Relaxed surfaces of Bi2Sb2Se5Te (P-1)

Miller indices refer to the conventional cell with roughly a = 7.2 Å, b = 12.4 Å, c = 13.8 Å, alpha = 81.3°, beta = 85.7°, gamma = 90.1°. A slab's termination, or an adsorbate's site, needn't be the most stable one. Unless it was free, the lattice is the bulk crystal's, which may come from another functional.

A (001) slab (8 Bi, 8 Sb, 20 Se and 4 Te atoms), relaxed in r2SCAN+rVV10:
40
Lattice="7.1963 0 0 -0.0205 12.3992 0 0 0 25.4268" pbc="T T F"
Te 2.727 1.161 7.245
Te 2.712 9.211 7.245
Se 3.282 5.185 7.295
Se 6.387 2.958 7.455
Se 6.375 7.418 7.453
Se 6.441 11.387 7.541
Sb 4.162 3.251 8.801
Sb 4.152 7.123 8.8
Sb 0.318 1.141 8.903
Sb 0.303 9.236 8.902
Bi 3.975 11.386 9.017
Se 5.198 1.022 10.995
Se 1.615 3.125 11.003
Se 5.25 5.189 10.98
Se 1.607 7.252 11.003
Se 5.184 9.355 10.995
Se 1.64 11.388 11.021
Bi 2.935 5.19 12.601
Bi 2.748 1.077 12.7
Bi 6.502 3.103 12.727
Bi 6.495 7.277 12.728
Bi 2.734 9.303 12.699
Bi 6.294 11.389 12.826
Se 0.438 1.056 14.424
Se 4.052 3.159 14.432
Se 0.393 5.192 14.406
Se 4.045 7.224 14.432
Se 0.426 9.327 14.424
Se 3.979 11.391 14.447
Bi 5.254 5.193 16.41
Sb 1.736 3.039 16.524
Sb 1.73 7.344 16.525
Sb 5.088 0.93 16.626
Sb 5.078 9.457 16.627
Se 2.788 5.193 17.886
Se 2.863 1.222 17.972
Se 2.855 9.162 17.974
Se 5.947 11.395 18.132
Te 6.523 3.019 18.181
Te 6.517 7.369 18.182
